Relaxed surfaces of CeCuAsH (P4/nmm)

Miller indices refer to the conventional cell with roughly a = 4.0 Å, c = 8.3 Å. A slab's termination, or an adsorbate's site, needn't be the most stable one. Unless it was free, the lattice is the bulk crystal's, which may come from another functional.

A (102) slab (16 As, 16 Ce, 16 Cu and 16 H atoms, net moment 16.1 μB), relaxed in r2SCAN:
64
Lattice="8.1284 0 0 -0.0002 11.2243 0 0 0 25.3895" pbc="T T F"
H 3.041 10.354 7.708
H 7.106 10.354 7.708
As 3.051 2.42 8.174
As 7.115 2.42 8.174
Cu 3.05 4.79 8.198
Cu 7.114 4.79 8.198
Ce 3.048 8.127 8.459
Ce 7.113 8.127 8.459
As 1.017 5.994 8.637
As 5.082 5.994 8.637
Ce 1.013 0.298 8.716
Ce 5.077 0.298 8.716
Cu 1.02 3.46 9.132
Cu 5.084 3.46 9.132
H 1.016 9.112 9.089
H 5.08 9.112 9.089
Cu 3.045 1.947 10.607
Cu 7.109 1.947 10.607
H 3.049 7.545 10.633
H 7.113 7.545 10.633
As 3.049 10.673 10.939
As 7.113 10.673 10.939
Ce 3.048 5.18 11.089
Ce 7.112 5.18 11.089
Ce 1.017 8.459 11.566
Ce 5.082 8.459 11.566
As 1.015 2.984 11.666
As 5.079 2.984 11.666
Cu 1.016 0.494 11.954
Cu 5.08 0.494 11.954
H 1.016 6.094 11.964
H 5.08 6.094 11.964
H 3.048 4.582 13.426
H 7.113 4.582 13.426
Cu 3.048 10.181 13.435
Cu 7.112 10.181 13.435
As 3.049 7.691 13.724
As 7.114 7.691 13.724
Ce 3.047 2.216 13.823
Ce 7.111 2.216 13.823
Ce 1.017 5.496 14.301
Ce 5.081 5.496 14.301
As 1.015 0.003 14.451
As 5.079 0.003 14.451
H 1.016 3.13 14.757
H 5.08 3.13 14.757
Cu 1.019 8.728 14.782
Cu 5.083 8.728 14.782
H 3.048 1.564 16.3
H 7.112 1.564 16.3
Cu 3.044 7.215 16.257
Cu 7.109 7.215 16.257
Ce 3.051 10.377 16.673
Ce 7.116 10.377 16.673
As 3.047 4.681 16.753
As 7.111 4.681 16.753
Ce 1.016 2.549 16.931
Ce 5.08 2.549 16.931
Cu 1.014 5.886 17.192
Cu 5.078 5.886 17.192
As 1.013 8.255 17.216
As 5.077 8.255 17.216
H 1.023 0.321 17.682
H 5.087 0.321 17.682

A (103) slab (20 As, 20 Ce, 20 Cu and 20 H atoms, net moment 19.2 μB), relaxed in r2SCAN with the first 26 atoms held:
80
Lattice="8.1284 0 0 -4.0645 14.4421 0 0 0 26.4712" pbc="T T F"
Ce -1.016 4.315 12.147
Ce 3.048 4.315 12.147
H -1.016 6.722 12.146
H 3.048 6.722 12.146
Cu -3.048 13.943 12.146
Cu 1.016 13.943 12.146
As 1.016 1.998 12.288
As 5.08 1.998 12.288
As -1.016 9.731 13.094
As 3.048 9.731 13.094
H 1.016 5.006 13.236
H 5.08 5.006 13.236
Ce 1.016 7.413 13.235
Ce 5.08 7.413 13.235
Cu -1.016 12.227 13.236
Cu 3.048 12.227 13.236
Ce 3.048 0.884 14.325
Ce 7.112 0.884 14.325
H 3.048 3.291 14.325
H 7.112 3.291 14.325
Cu 1.016 10.512 14.325
Cu 5.08 10.512 14.325
As -3.048 13.008 14.466
As 1.016 13.008 14.466
As -1.016 6.299 15.273
As 3.048 6.299 15.273
H -1.02 13.494 7.72
H 3.045 13.494 7.72
Ce -1.011 11.153 8.043
Ce 3.053 11.153 8.043
As 1.023 9.12 8.148
As 5.087 9.12 8.148
As 3.052 2.135 8.749
As 7.117 2.135 8.749
H -3.044 12.032 8.821
H 1.02 12.032 8.821
Ce -3.047 14.394 8.919
Ce 1.017 14.394 8.919
Cu -1.013 4.44 9.246
Cu 3.052 4.44 9.246
Cu 1.02 2.955 9.898
Cu 5.084 2.955 9.898
Ce -1.014 7.717 9.865
Ce 3.05 7.717 9.865
As 1.018 5.464 10.047
As 5.082 5.464 10.047
H -1.011 10.178 10.079
H 3.054 10.178 10.079
As -1.015 13.154 10.905
As 3.049 13.154 10.905
Cu 3.049 1.231 11.064
Cu 7.113 1.231 11.064
H 1.018 8.412 11.079
H 5.082 8.412 11.079
Ce 1.021 10.802 11.051
Ce 5.085 10.802 11.051
Ce 1.017 4.009 15.328
Ce 5.081 4.009 15.328
H 1.017 1.603 15.43
H 5.081 1.603 15.43
Cu -1.018 8.754 15.447
Cu 3.046 8.754 15.447
Ce -1.015 11.725 16.478
Ce 3.049 11.725 16.478
Cu 1.016 6.883 16.598
Cu 5.08 6.883 16.598
As 1.014 9.445 16.605
As 5.078 9.445 16.605
H -1.016 14.291 16.635
H 3.048 14.291 16.635
Cu -1.016 5.344 17.44
Cu 3.048 5.344 17.44
Ce 1.016 0.691 17.481
Ce 5.081 0.691 17.481
H -3.04 12.77 17.701
H 1.025 12.77 17.701
As 3.049 2.882 17.763
As 7.113 2.882 17.763
Cu 1.016 4.163 18.108
Cu 5.08 4.163 18.108
